Relaxed structures from a DFT study of the aqueous cleavage of the Si-Br bond of Si(SiH3)3-Br (a cluster model of silicon after a halogen's etch) by H3PO4; 3 further explicit waters

They can include metastable forms and fragments. Learned potentials proposed many of the starting structures.

The reactants' complex (1 Br, 18 H, 7 O, 1 P and 4 Si atoms, singlet), relaxed in B3LYP-D4 in a continuum of water:
31
pbc="F F F"
Si -3.379 -0.927 -0.447
Si -2.085 -0.307 -2.299
Si -2.139 1.966 -2.863
Si 0.013 -1.32 -2.59
Br -3.257 -1.342 -4.089
O -0.588 1.033 2.138
P -0.049 0.625 0.722
O 0.306 -0.906 0.788
O 1.282 1.414 0.44
O -1.072 0.921 -0.309
O 1.14 0.649 4.032
O 3.153 0.731 2.148
O 2.811 -1.709 0.955
H -4.446 -1.883 -0.849
H -4.035 0.272 0.135
H -2.552 -1.579 0.597
H -2.723 2.161 -4.217
H -2.968 2.725 -1.891
H -0.765 2.532 -2.871
H 1.12 -0.5 -2.043
H 0.242 -1.494 -4.049
H 0.039 -2.664 -1.955
H 1.175 1.377 4.672
H 1.269 -1.19 0.832
H 2.041 1.248 1.084
H 1.974 0.716 3.51
H 0.055 0.89 2.917
H 3.281 -0.182 1.801
H 4.026 1.151 2.172
H 2.9 -2.547 1.438
H 3.232 -1.861 0.093

The products' complex (1 Br, 18 H, 7 O, 1 P and 4 Si atoms, singlet), relaxed in B3LYP-D4 in a continuum of water:
31
pbc="F F F"
Si 4.057 -1.613 1.313
Si 2.373 -0.044 0.86
Si 1.935 1.355 2.699
Si 2.809 1.202 -1.088
Br -4.632 0.284 -2.16
O -0.988 0.521 0.755
P -0.436 -0.703 0.001
O -1.268 -1.973 0.236
O -0.268 -0.411 -1.502
O 0.964 -0.995 0.594
O -3.412 1.084 0.765
O -3.109 -2.514 -1.355
O -1.582 1.371 -2.625
H 4.224 -2.53 0.156
H 5.326 -0.881 1.553
H 3.707 -2.404 2.521
H 1.235 0.58 3.755
H 1.099 2.516 2.305
H 3.231 1.85 3.231
H 1.707 2.162 -1.35
H 4.066 1.96 -0.857
H 2.982 0.311 -2.262
H -3.882 0.573 1.444
H -3.608 -1.696 -1.601
H -0.825 0.372 -1.955
H -2.026 0.736 0.745
H -3.837 0.838 -0.094
H -2.058 -2.196 -0.435
H -3.763 -3.107 -0.95
H -1.485 2.226 -2.175
H -2.536 1.126 -2.524

An intermediate (1 Br, 18 H, 7 O, 1 P and 4 Si atoms, singlet), relaxed in B3LYP-D4 in a continuum of water:
31
pbc="F F F"
Si -1.735 1.554 -2.22
Si -1.819 -0.671 -1.496
Si -3.951 -1.554 -1.119
Si -0.244 -2.144 -2.406
Br -2.79 -0.925 -4.275
O 0.978 0.387 -0.268
P -0.005 -0.007 0.902
O -0.239 1.13 1.85
O 0.586 -1.27 1.638
O -1.262 -0.534 0.198
O 1.948 1.866 2.888
O 2.45 -0.637 3.497
O 2.97 2.036 0.475
H -1.3 2.428 -1.09
H -3.064 2.048 -2.66
H -0.756 1.74 -3.32
H -4.177 -1.718 0.348
H -5.017 -0.654 -1.628
H -4.108 -2.894 -1.74
H 0.553 -1.505 -3.484
H -0.877 -3.379 -2.933
H 0.715 -2.57 -1.344
H 2.474 2.026 2.041
H 0.993 1.658 2.531
H 1.276 -1.078 2.334
H 2.258 0.968 3.234
H 1.728 1.002 -0.028
H 3.341 -0.973 3.3
H 2.254 -0.932 4.402
H 3.865 1.69 0.32
H 2.952 2.912 0.053

A reactant or product on its own (11 H, 4 O, 1 P and 4 Si atoms, singlet), relaxed in B3LYP-D4 in a continuum of water:
20
pbc="F F F"
O -0.526 2.82 -2.338
P 0.219 1.729 -1.69
O 0.755 0.617 -2.688
O 1.531 2.131 -0.906
O -0.603 0.997 -0.586
Si -0.357 -0.301 0.504
Si -2.491 -0.745 1.371
Si 0.501 -2.152 -0.667
Si 1.127 0.419 2.18
H 0.146 0.384 -3.412
H 2.193 2.63 -1.417
H -3.422 -1.122 0.276
H -3.022 0.454 2.07
H -2.386 -1.869 2.337
H 1.91 -1.928 -1.075
H 0.446 -3.32 0.252
H -0.324 -2.44 -1.868
H 1.025 -0.521 3.327
H 0.749 1.783 2.634
H 2.53 0.435 1.694
